Relaxed surfaces of Ba3GaN3 (P63/m)

Miller indices refer to the conventional cell with roughly a = 8.0 Å, c = 5.7 Å. A slab's termination, or an adsorbate's site, needn't be the most stable one. Unless it was free, the lattice is the bulk crystal's, which may come from another functional.

A (0001) slab with O added as an adsorbate (Ba12Ga4N12O), relaxed in r2SCAN+rVV10 with the first 14 atoms held:
29
Lattice="7.9429 0 0 -3.9714 6.8787 0 0 0 24.4219" pbc="T T F"
Ga 3.971 2.293 6.706
Ba -0.916 2.441 6.668
Ba 2.315 4.865 6.668
Ba -1.4 6.451 6.668
N 5.046 0.715 6.826
N 2.068 2.151 6.826
N 4.8 4.012 6.826
N -0.795 2.85 9.411
Ga 0 4.586 9.405
N 1.901 4.765 9.411
N -1.105 6.142 9.411
Ba 5.352 0.497 9.536
Ba 1.726 1.995 9.536
Ba 4.836 4.387 9.536
Ba 2.266 4.885 12.348
Ba -0.832 2.518 12.354
N 5.148 0.745 12.502
N 2.105 2.104 12.497
Ga 4 2.272 12.479
N 4.771 4.014 12.487
Ba -1.374 6.362 12.461
O -2.293 6.405 14.922
N -0.836 2.962 15.078
N 1.921 4.775 15.1
Ba 5.53 0.49 15.205
Ga 0.039 4.619 15.247
N -0.848 6.386 15.217
Ba 1.666 2.037 15.287
Ba 4.691 4.261 15.255

A (0001) slab with O added as an adsorbate (Ba12Ga4N12O, net moment 2 μB), relaxed in r2SCAN+rVV10 with the first 14 atoms held:
29
Lattice="7.9429 0 0 -3.9714 6.8787 0 0 0 24.4219" pbc="T T F"
Ga 3.971 2.293 6.706
Ba -0.916 2.441 6.668
Ba 2.315 4.865 6.668
Ba -1.4 6.451 6.668
N 5.046 0.715 6.826
N 2.068 2.151 6.826
N 4.8 4.012 6.826
N -0.795 2.85 9.411
Ga 0 4.586 9.405
N 1.901 4.765 9.411
N -1.105 6.142 9.411
Ba 5.352 0.497 9.536
Ba 1.726 1.995 9.536
Ba 4.836 4.387 9.536
N 5.111 0.76 12.412
N 2.074 2.07 12.415
Ba -0.858 2.513 12.364
N 4.728 4.044 12.407
Ba 2.222 4.878 12.361
Ba -1.363 6.364 12.364
Ga 3.971 2.292 12.456
N -0.862 2.928 14.997
N 1.861 4.667 14.992
N -1.004 6.159 14.996
Ga -0.001 4.586 15.187
Ba 5.471 0.645 15.318
Ba 1.797 1.821 15.313
Ba 4.646 4.418 15.308
O 3.974 2.297 16.11

A (0001) slab with O added as an adsorbate (Ba12Ga4N12O), relaxed in r2SCAN+rVV10 with the first 14 atoms held:
29
Lattice="7.9429 0 0 -3.9714 6.8787 0 0 0 24.4219" pbc="T T F"
Ga 3.971 2.293 6.706
Ba -0.916 2.441 6.668
Ba 2.315 4.865 6.668
Ba -1.4 6.451 6.668
N 5.046 0.715 6.826
N 2.068 2.151 6.826
N 4.8 4.012 6.826
N -0.795 2.85 9.411
Ga 0 4.586 9.405
N 1.901 4.765 9.411
N -1.105 6.142 9.411
Ba 5.352 0.497 9.536
Ba 1.726 1.995 9.536
Ba 4.836 4.387 9.536
Ba -0.854 2.579 12.335
Ba 2.275 4.902 12.4
Ba -1.394 6.423 12.393
N 5.101 0.775 12.483
N 2.08 2.134 12.537
Ga 3.982 2.319 12.529
N 4.766 4.065 12.524
N -0.846 2.836 14.898
Ga 0.056 4.683 15.132
N 1.922 4.68 15.125
N -1.099 6.15 15.109
Ba 5.474 0.515 15.249
Ba 4.914 4.345 15.349
Ba 1.578 1.964 15.354
O -1.11 2.525 16.316

A (0001) slab with O added as an adsorbate (Ba12Ga4N12O, net moment 2 μB), relaxed in r2SCAN+rVV10 with the first 14 atoms held:
29
Lattice="7.9429 0 0 -3.9714 6.8787 0 0 0 24.4219" pbc="T T F"
Ga 3.971 2.293 6.706
Ba -0.916 2.441 6.668
Ba 2.315 4.865 6.668
Ba -1.4 6.451 6.668
N 5.046 0.715 6.826
N 2.068 2.151 6.826
N 4.8 4.012 6.826
N -0.795 2.85 9.411
Ga 0 4.586 9.405
N 1.901 4.765 9.411
N -1.105 6.142 9.411
Ba 5.352 0.497 9.536
Ba 1.726 1.995 9.536
Ba 4.836 4.387 9.536
N 4.965 0.7 12.401
N 2.09 2.232 12.411
Ba -0.764 2.308 12.418
Ga 3.97 2.295 12.427
N 4.855 3.955 12.398
Ba 2.354 5.064 12.411
Ba -1.594 6.388 12.417
O 3.968 6.872 13.874
Ba 5.668 0.456 15.106
Ba 1.529 1.716 15.116
N 1.865 4.565 15.14
Ba 4.704 4.669 15.106
N -0.938 6.2 15.148
N -0.952 2.949 15.151
Ga -0.012 4.571 15.283

A (0001) slab with S added as an adsorbate (Ba12Ga4N12S), relaxed in r2SCAN+rVV10 with the first 14 atoms held:
29
Lattice="7.9429 0 0 -3.9714 6.8787 0 0 0 24.4219" pbc="T T F"
Ga 3.971 2.293 6.706
Ba -0.916 2.441 6.668
Ba 2.315 4.865 6.668
Ba -1.4 6.451 6.668
N 5.046 0.715 6.826
N 2.068 2.151 6.826
N 4.8 4.012 6.826
N -0.795 2.85 9.411
Ga 0 4.586 9.405
N 1.901 4.765 9.411
N -1.105 6.142 9.411
Ba 5.352 0.497 9.536
Ba 1.726 1.995 9.536
Ba 4.836 4.387 9.536
Ba -0.87 2.58 12.381
Ba 2.254 4.911 12.37
Ba -1.406 6.423 12.364
N 5.094 0.791 12.467
N 2.068 2.144 12.509
Ga 3.971 2.331 12.513
N 4.761 4.073 12.526
N -0.851 2.855 15.014
N 1.889 4.709 15.07
N -1.106 6.17 15.055
Ba 5.383 0.464 15.239
Ga 0.019 4.671 15.166
Ba 1.68 1.989 15.334
Ba 4.821 4.483 15.339
S -1.029 2.637 16.796
